Relaxed structures: P4/mmm TiAlN2(001) [rock salt (100)] on Cmce Ba5Sb4(100)

10 cells of TiAlN2(001) on 1 of Ba5Sb4(100), with [3-10] along [010]; the film is strained by −1.5% and −1.9% in the plane and +1.7% along its normal. The learned potential PET-MAD placed the film on the substrate, for up to three pairs of terminations. DFT then relaxed up to 6 Å on each side of the interface, with the rest of the substrate held and the rest of the film rigid, and the same atoms of each slab alone.

The interface (30 Al, 30 Ba, 60 N, 24 Sb and 30 Ti atoms), relaxed in r2SCAN+rVV10:
174
Lattice="9.0642 0 0 0 9.1066 0 0 0 51.2" pbc="T T F"
Sb 9.062 -0.001 6.686
Sb 4.533 4.553 6.69
Ba 2.857 1.688 7.578
Ba 7.39 2.866 7.585
Ba 1.677 6.245 7.58
Ba 6.205 7.418 7.585
Sb 5.549 1.024 10.084
Sb 1.018 3.528 10.081
Sb 8.053 5.58 10.083
Sb 3.52 8.085 10.088
Ba 4.533 4.554 10.176
Ba 9.063 9.105 10.175
Ba 2.992 1.511 12.723
Ba 7.524 3.042 12.723
Ba 1.54 6.064 12.723
Ba 6.072 7.596 12.723
Sb 0 0 13.659
Sb 4.532 4.553 13.659
Sb 4.532 0 15.489
Sb 0 4.553 15.489
Ba 7.524 1.511 16.424
Ba 2.992 3.042 16.424
Ba 6.072 6.064 16.424
Ba 1.54 7.596 16.424
Ba 4.532 0 19.027
Sb 1.024 1.03 19.027
Sb 5.556 3.524 19.027
Ba 0 4.553 19.027
Sb 3.509 5.583 19.027
Sb 8.041 8.077 19.027
Ba 7.524 1.511 21.629
Ba 2.992 3.042 21.629
Ba 6.072 6.064 21.629
Ba 1.54 7.596 21.629
Sb 4.532 0 22.565
Sb 0 4.553 22.565
Sb 0 0 24.395
Sb 4.532 4.553 24.395
Ba 2.992 1.511 25.331
Ba 7.524 3.042 25.331
Ba 1.54 6.064 25.331
Ba 6.072 7.596 25.331
Ba 0.003 0.005 27.78
Ba 4.534 4.558 27.818
Sb 5.622 1.098 27.982
Sb 1.085 3.47 27.985
Sb 7.984 5.647 27.984
Sb 3.449 8.019 27.986
Ba 3.001 1.501 30.416
Ba 7.582 3.011 30.416
Ba 1.488 6.114 30.414
Ba 6.075 7.625 30.416
Sb 0.006 0.012 31.356
Sb 4.537 4.565 31.394
Ti 4.545 0.026 33.837
Ti 7.282 0.907 33.78
N 2.738 0.963 33.816
Ti 0.891 1.828 33.787
N 8.144 2.763 33.816
Ti 0.012 4.579 33.84
N 0.946 6.394 33.818
Ti 8.199 7.33 33.786
Ti 1.808 8.25 33.779
N 6.352 8.195 33.821
N 5.455 1.851 33.94
Ti 3.648 2.798 33.876
N 1.829 3.665 33.94
Ti 6.318 3.679 33.877
Ti 2.772 5.479 33.877
N 7.26 5.492 33.938
Ti 5.441 6.36 33.884
N 3.635 7.307 33.939
N 0.013 0.026 34.178
N 4.545 4.579 34.242
Al 2.717 0.935 35.942
Al 8.171 2.74 35.944
Al 0.919 6.418 35.943
Al 6.374 8.224 35.943
Al 0.013 0.026 36.049
N 4.545 0.026 35.988
N 7.238 0.938 36.003
Al 5.455 1.839 35.965
N 0.921 1.874 36.002
N 3.621 2.717 36.027
Al 1.818 3.665 35.965
N 6.398 3.651 36.026
N 0.013 4.579 35.988
N 2.692 5.507 36.027
Al 7.273 5.493 35.966
N 5.468 6.441 36.027
Al 3.634 7.32 35.966
N 8.169 7.283 36.002
N 1.852 8.22 36.002
Al 4.545 4.578 36.103
N 0.013 0.026 38.127
Ti 4.545 0.026 38.111
Ti 7.234 0.935 38.121
Ti 0.922 1.879 38.12
Ti 3.631 2.717 38.119
Ti 6.397 3.664 38.12
Ti 0.013 4.579 38.11
N 4.545 4.579 38.136
Ti 2.693 5.494 38.12
Ti 5.459 6.441 38.119
Ti 8.169 7.28 38.12
Ti 1.855 8.223 38.121
N 2.717 0.93 38.158
N 5.45 1.86 38.153
N 8.176 2.742 38.158
N 1.838 3.672 38.152
N 7.252 5.487 38.152
N 0.915 6.417 38.159
N 3.64 7.299 38.153
N 6.373 8.228 38.157
Al 0.013 0.026 40.254
N 4.545 0.026 40.254
Al 2.732 0.936 40.254
N 7.264 0.936 40.254
N 0.919 1.847 40.254
Al 5.451 1.847 40.254
N 3.639 2.758 40.254
Al 8.171 2.758 40.254
Al 1.826 3.668 40.254
N 6.358 3.668 40.254
N 0.013 4.579 40.254
Al 4.545 4.579 40.254
N 2.732 5.49 40.254
Al 7.264 5.49 40.254
Al 0.919 6.4 40.254
N 5.451 6.4 40.254
Al 3.639 7.311 40.254
N 8.171 7.311 40.254
N 1.826 8.222 40.254
Al 6.358 8.222 40.254
N 0.013 0.025 42.363
Ti 4.545 0.025 42.365
N 2.732 0.936 42.363
Ti 7.264 0.936 42.365
Ti 0.919 1.847 42.365
N 5.451 1.847 42.363
Ti 3.638 2.757 42.365
N 8.171 2.757 42.363
N 1.826 3.668 42.363
Ti 6.357 3.668 42.365
Ti 0.013 4.579 42.365
N 4.545 4.579 42.363
Ti 2.732 5.489 42.365
N 7.264 5.489 42.363
N 0.919 6.4 42.363
Ti 5.451 6.4 42.365
N 3.639 7.311 42.363
Ti 8.17 7.311 42.365
Ti 1.825 8.221 42.365
N 6.358 8.221 42.363
Al 0.012 0.028 44.468
Al 2.731 0.939 44.468
Al 5.45 1.85 44.468
Al 8.169 2.76 44.468
Al 1.824 3.671 44.468
Al 4.544 4.582 44.468
Al 7.263 5.492 44.468
Al 0.918 6.403 44.468
Al 3.637 7.314 44.468
Al 6.357 8.224 44.468
N 4.54 0.026 44.555
N 7.259 0.937 44.555
N 0.914 1.847 44.555
N 3.633 2.758 44.555
N 6.353 3.669 44.555
N 0.008 4.58 44.555
N 2.727 5.49 44.555
N 5.446 6.401 44.555
N 8.165 7.311 44.555
N 1.82 8.222 44.555

The strained slab of P4/mmm TiAlN2(001) [rock salt (100)] alone (30 Al, 60 N and 30 Ti atoms), relaxed in r2SCAN+rVV10:
120
Lattice="9.0642 0 0 0 9.1066 0 0 0 24" pbc="T T F"
N 0.017 0.03 6.651
Ti 4.549 0.03 6.72
N 2.736 0.941 6.651
Ti 7.269 0.941 6.72
Ti 0.923 1.852 6.72
N 5.456 1.852 6.651
Ti 3.643 2.762 6.72
N 8.175 2.762 6.651
N 1.83 3.673 6.651
Ti 6.362 3.673 6.72
Ti 0.017 4.584 6.72
N 4.549 4.584 6.651
Ti 2.736 5.494 6.72
N 7.269 5.494 6.651
N 0.923 6.405 6.651
Ti 5.456 6.405 6.72
N 3.643 7.316 6.651
Ti 8.175 7.316 6.72
Ti 1.83 8.226 6.72
N 6.362 8.226 6.651
Al 0.018 0.03 8.782
N 4.549 0.031 8.763
Al 2.736 0.941 8.782
N 7.269 0.941 8.763
N 0.924 1.852 8.763
Al 5.456 1.852 8.782
N 3.643 2.762 8.763
Al 8.175 2.762 8.782
Al 1.83 3.673 8.782
N 6.362 3.673 8.763
N 0.017 4.583 8.763
Al 4.549 4.584 8.782
N 2.737 5.495 8.763
Al 7.269 5.494 8.782
Al 0.924 6.405 8.782
N 5.456 6.405 8.763
Al 3.643 7.316 8.782
N 8.175 7.316 8.763
N 1.831 8.226 8.763
Al 6.362 8.226 8.782
N 0.018 0.03 10.882
Ti 4.55 0.03 10.883
N 2.737 0.941 10.882
Ti 7.269 0.941 10.883
Ti 0.924 1.851 10.883
N 5.456 1.851 10.882
Ti 3.644 2.762 10.883
N 8.176 2.762 10.882
N 1.831 3.673 10.882
Ti 6.363 3.673 10.883
Ti 0.018 4.583 10.883
N 4.55 4.584 10.882
Ti 2.737 5.495 10.883
N 7.269 5.494 10.882
N 0.924 6.405 10.882
Ti 5.456 6.405 10.883
N 3.644 7.316 10.882
Ti 8.176 7.316 10.883
Ti 1.831 8.226 10.883
N 6.363 8.226 10.882
Al 0.018 0.03 13.003
N 4.55 0.03 13.003
Al 2.738 0.941 13.003
N 7.27 0.941 13.003
N 0.925 1.851 13.003
Al 5.457 1.851 13.003
N 3.644 2.762 13.003
Al 8.176 2.762 13.003
Al 1.831 3.673 13.003
N 6.363 3.673 13.003
N 0.018 4.584 13.003
Al 4.55 4.584 13.003
N 2.738 5.494 13.003
Al 7.27 5.494 13.003
Al 0.925 6.405 13.003
N 5.457 6.405 13.003
Al 3.644 7.316 13.003
N 8.176 7.316 13.003
N 1.831 8.226 13.003
Al 6.363 8.226 13.003
N 0.018 0.03 15.111
Ti 4.55 0.03 15.114
N 2.737 0.941 15.111
Ti 7.269 0.94 15.114
Ti 0.924 1.851 15.114
N 5.457 1.851 15.111
Ti 3.644 2.762 15.114
N 8.176 2.762 15.111
N 1.831 3.672 15.111
Ti 6.363 3.672 15.114
Ti 0.018 4.583 15.114
N 4.55 4.583 15.111
Ti 2.737 5.494 15.114
N 7.27 5.494 15.111
N 0.925 6.404 15.111
Ti 5.456 6.404 15.114
N 3.644 7.315 15.111
Ti 8.176 7.315 15.114
Ti 1.831 8.226 15.114
N 6.363 8.226 15.111
Al 0.017 0.033 17.216
Al 2.736 0.943 17.216
Al 5.456 1.854 17.216
Al 8.175 2.765 17.216
Al 1.83 3.675 17.216
Al 4.549 4.586 17.216
Al 7.269 5.497 17.216
Al 0.923 6.407 17.216
Al 3.643 7.318 17.216
Al 6.362 8.229 17.216
N 4.545 0.03 17.303
N 7.264 0.941 17.303
N 0.919 1.852 17.303
N 3.639 2.763 17.303
N 6.358 3.673 17.303
N 0.013 4.584 17.303
N 2.732 5.495 17.303
N 5.452 6.405 17.303
N 8.171 7.316 17.303
N 1.826 8.226 17.303

The interface (30 Al, 30 Ba, 60 N, 24 Sb and 30 Ti atoms), relaxed in r2SCAN+rVV10:
174
Lattice="9.0642 0 0 0 9.1066 0 0 0 51.2" pbc="T T F"
Sb 9.062 -0.001 6.694
Sb 4.533 4.553 6.698
Ba 2.857 1.688 7.587
Ba 7.39 2.866 7.593
Ba 1.677 6.245 7.588
Ba 6.205 7.418 7.593
Sb 5.549 1.024 10.092
Sb 1.018 3.528 10.09
Sb 8.053 5.58 10.091
Sb 3.52 8.085 10.097
Ba 4.533 4.554 10.184
Ba 9.063 9.105 10.184
Ba 2.992 1.511 12.731
Ba 7.524 3.042 12.731
Ba 1.54 6.064 12.731
Ba 6.072 7.596 12.731
Sb 0 0 13.667
Sb 4.532 4.553 13.667
Sb 4.532 0 15.497
Sb 0 4.553 15.497
Ba 7.524 1.511 16.433
Ba 2.992 3.042 16.433
Ba 6.072 6.064 16.433
Ba 1.54 7.596 16.433
Ba 4.532 0 19.035
Sb 1.024 1.03 19.035
Sb 5.556 3.524 19.035
Ba 0 4.553 19.035
Sb 3.509 5.583 19.035
Sb 8.041 8.077 19.035
Ba 7.524 1.511 21.638
Ba 2.992 3.042 21.638
Ba 6.072 6.064 21.638
Ba 1.54 7.596 21.638
Sb 4.532 0 22.573
Sb 0 4.553 22.573
Sb 0 0 24.403
Sb 4.532 4.553 24.403
Ba 2.992 1.511 25.339
Ba 7.524 3.042 25.339
Ba 1.54 6.064 25.339
Ba 6.072 7.596 25.339
Ba 4.533 4.556 27.744
Ba 0.002 0.003 27.755
Sb 5.563 1.031 27.947
Sb 3.505 8.082 27.948
Sb 1.299 3.255 27.973
Sb 7.767 5.858 27.975
Ba 7.525 3.039 30.156
Ba 1.543 6.076 30.157
Ba 2.957 1.576 30.356
Ba 6.113 7.54 30.357
Sb 0.003 0.006 31.213
Sb 4.535 4.56 31.195
Al 1.332 0.444 33.645
Al 3.203 4.123 33.619
Al 5.867 5.006 33.619
Al 7.737 8.686 33.644
N 2.274 2.283 33.898
N 7.706 4.106 33.926
N 1.364 5.024 33.925
N 6.796 6.847 33.898
N 5.896 0.462 33.965
N 3.174 8.669 33.964
Al 4.084 1.377 34.107
N 8.592 1.42 34.081
Al 6.795 2.284 34.135
Al 0.462 3.195 34.08
N 5.007 3.158 34.082
Al 8.608 5.936 34.08
N 4.063 5.973 34.081
Al 2.275 6.846 34.134
N 0.477 7.711 34.083
Al 4.986 7.753 34.107
Ti 8.649 1.337 36.13
Ti 2.268 2.291 36.13
N 0.442 3.208 36.142
Ti 4.954 3.246 36.13
Ti 4.116 5.885 36.13
N 8.628 5.923 36.142
Ti 6.801 6.84 36.13
Ti 0.421 7.794 36.13
Ti 5.936 0.445 36.163
N 4.097 1.372 36.157
N 6.801 2.289 36.185
Ti 7.67 4.132 36.154
Ti 1.4 4.999 36.154
N 2.269 6.842 36.185
N 4.973 7.759 36.157
Ti 3.134 8.686 36.163
N 1.37 0.473 36.257
N 3.166 4.105 36.257
N 5.904 5.025 36.257
N 7.7 8.658 36.257
Al 1.361 0.471 38.294
N 5.887 0.465 38.301
Al 4.085 1.383 38.273
N 8.611 1.39 38.312
N 2.268 2.29 38.3
Al 6.801 2.29 38.266
Al 0.454 3.197 38.274
N 4.992 3.189 38.313
Al 3.176 4.107 38.293
N 7.717 4.112 38.297
N 1.353 5.019 38.297
Al 5.894 5.024 38.293
N 4.078 5.942 38.313
Al 8.617 5.934 38.274
Al 2.269 6.841 38.266
N 6.802 6.841 38.3
N 0.459 7.741 38.312
Al 4.985 7.749 38.273
N 3.183 8.666 38.301
Al 7.709 8.66 38.294
N 1.363 0.467 40.424
Ti 5.895 0.467 40.424
N 4.082 1.378 40.424
Ti 8.614 1.378 40.424
Ti 2.269 2.289 40.424
N 6.801 2.289 40.424
N 0.456 3.199 40.424
Ti 4.988 3.199 40.424
N 3.175 4.11 40.424
Ti 7.708 4.11 40.424
Ti 1.363 5.021 40.424
N 5.895 5.021 40.424
Ti 4.082 5.931 40.424
N 8.614 5.931 40.424
N 2.269 6.842 40.424
Ti 6.801 6.842 40.424
Ti 0.456 7.753 40.424
N 4.988 7.753 40.424
Ti 3.175 8.663 40.424
N 7.708 8.663 40.424
Al 1.362 0.468 42.526
N 5.893 0.468 42.527
Al 4.082 1.379 42.526
N 8.612 1.379 42.527
N 2.267 2.289 42.527
Al 6.801 2.29 42.526
Al 0.456 3.2 42.526
N 4.986 3.2 42.527
Al 3.175 4.111 42.526
N 7.706 4.111 42.527
N 1.361 5.021 42.527
Al 5.894 5.022 42.526
N 4.08 5.932 42.527
Al 8.614 5.932 42.526
Al 2.269 6.843 42.526
N 6.799 6.843 42.527
N 0.454 7.753 42.527
Al 4.988 7.754 42.526
N 3.174 8.664 42.527
Al 7.707 8.664 42.526
N 1.36 0.468 44.621
Ti 5.892 0.467 44.557
N 4.08 1.379 44.621
Ti 8.611 1.378 44.557
Ti 2.266 2.289 44.557
N 6.799 2.289 44.621
N 0.454 3.2 44.621
Ti 4.985 3.199 44.557
N 3.173 4.111 44.621
Ti 7.705 4.11 44.557
Ti 1.36 5.021 44.557
N 5.893 5.021 44.621
Ti 4.079 5.931 44.557
N 8.612 5.932 44.621
N 2.267 6.843 44.621
Ti 6.798 6.842 44.557
Ti 0.453 7.753 44.557
N 4.986 7.753 44.621
Ti 3.172 8.663 44.557
N 7.705 8.664 44.621

The strained slab of P4/mmm TiAlN2(001) [rock salt (100)] alone (30 Al, 60 N and 30 Ti atoms), relaxed in r2SCAN+rVV10:
120
Lattice="9.0642 0 0 0 9.1066 0 0 0 24" pbc="T T F"
N 5.898 0.47 6.665
N 8.617 1.38 6.665
N 2.272 2.29 6.665
N 4.991 3.201 6.665
N 7.711 4.112 6.665
N 1.365 5.023 6.665
N 4.085 5.933 6.665
N 6.804 6.844 6.665
N 0.459 7.755 6.665
N 3.178 8.665 6.665
Al 1.366 0.469 6.768
Al 4.085 1.38 6.768
Al 6.804 2.291 6.768
Al 0.459 3.201 6.768
Al 3.178 4.112 6.768
Al 5.898 5.022 6.768
Al 8.617 5.934 6.768
Al 2.272 6.844 6.768
Al 4.991 7.755 6.768
Al 7.711 8.665 6.768
N 1.366 0.469 8.851
Ti 5.898 0.469 8.857
N 4.085 1.38 8.851
Ti 8.617 1.38 8.857
Ti 2.272 2.291 8.857
N 6.804 2.291 8.851
N 0.459 3.201 8.851
Ti 4.991 3.201 8.857
N 3.179 4.112 8.851
Ti 7.711 4.112 8.857
Ti 1.366 5.023 8.857
N 5.898 5.023 8.851
Ti 4.085 5.933 8.857
N 8.617 5.933 8.851
N 2.272 6.844 8.851
Ti 6.804 6.844 8.857
Ti 0.459 7.755 8.857
N 4.991 7.755 8.851
Ti 3.178 8.665 8.857
N 7.711 8.665 8.851
Al 1.366 0.469 10.979
N 5.898 0.469 10.981
Al 4.085 1.38 10.979
N 8.617 1.38 10.981
N 2.272 2.291 10.981
Al 6.804 2.291 10.979
Al 0.46 3.201 10.979
N 4.992 3.201 10.981
Al 3.179 4.112 10.979
N 7.711 4.112 10.981
N 1.366 5.022 10.981
Al 5.898 5.023 10.979
N 4.085 5.933 10.981
Al 8.617 5.933 10.979
Al 2.272 6.844 10.979
N 6.805 6.844 10.981
N 0.46 7.755 10.981
Al 4.992 7.755 10.979
N 3.179 8.665 10.981
Al 7.711 8.665 10.979
N 1.366 0.469 13.104
Ti 5.898 0.469 13.104
N 4.086 1.38 13.104
Ti 8.618 1.38 13.104
Ti 2.273 2.291 13.104
N 6.805 2.291 13.104
N 0.46 3.201 13.104
Ti 4.992 3.201 13.104
N 3.179 4.112 13.104
Ti 7.711 4.112 13.104
Ti 1.366 5.022 13.104
N 5.898 5.022 13.104
Ti 4.086 5.933 13.104
N 8.618 5.933 13.104
N 2.273 6.844 13.104
Ti 6.805 6.844 13.104
Ti 0.46 7.754 13.104
N 4.992 7.754 13.104
Ti 3.179 8.665 13.104
N 7.711 8.665 13.104
Al 1.366 0.47 15.205
N 5.896 0.47 15.206
Al 4.085 1.381 15.205
N 8.616 1.38 15.206
N 2.271 2.291 15.206
Al 6.804 2.291 15.205
Al 0.46 3.202 15.205
N 4.99 3.202 15.206
Al 3.179 4.113 15.205
N 7.709 4.112 15.206
N 1.364 5.023 15.206
Al 5.898 5.023 15.205
N 4.084 5.934 15.206
Al 8.617 5.934 15.205
Al 2.272 6.845 15.205
N 6.803 6.844 15.206
N 0.458 7.755 15.206
Al 4.992 7.755 15.205
N 3.177 8.666 15.206
Al 7.711 8.666 15.205
Ti 5.896 0.469 17.237
Ti 8.615 1.38 17.237
Ti 2.27 2.29 17.237
Ti 4.989 3.201 17.237
Ti 7.708 4.112 17.237
Ti 1.363 5.022 17.237
Ti 4.083 5.933 17.237
Ti 6.802 6.844 17.237
Ti 0.457 7.754 17.237
Ti 3.176 8.665 17.237
N 1.364 0.47 17.301
N 4.083 1.381 17.301
N 6.803 2.291 17.301
N 0.458 3.202 17.301
N 3.177 4.112 17.301
N 5.896 5.023 17.301
N 8.615 5.934 17.301
N 2.271 6.844 17.301
N 4.99 7.755 17.301
N 7.709 8.666 17.301
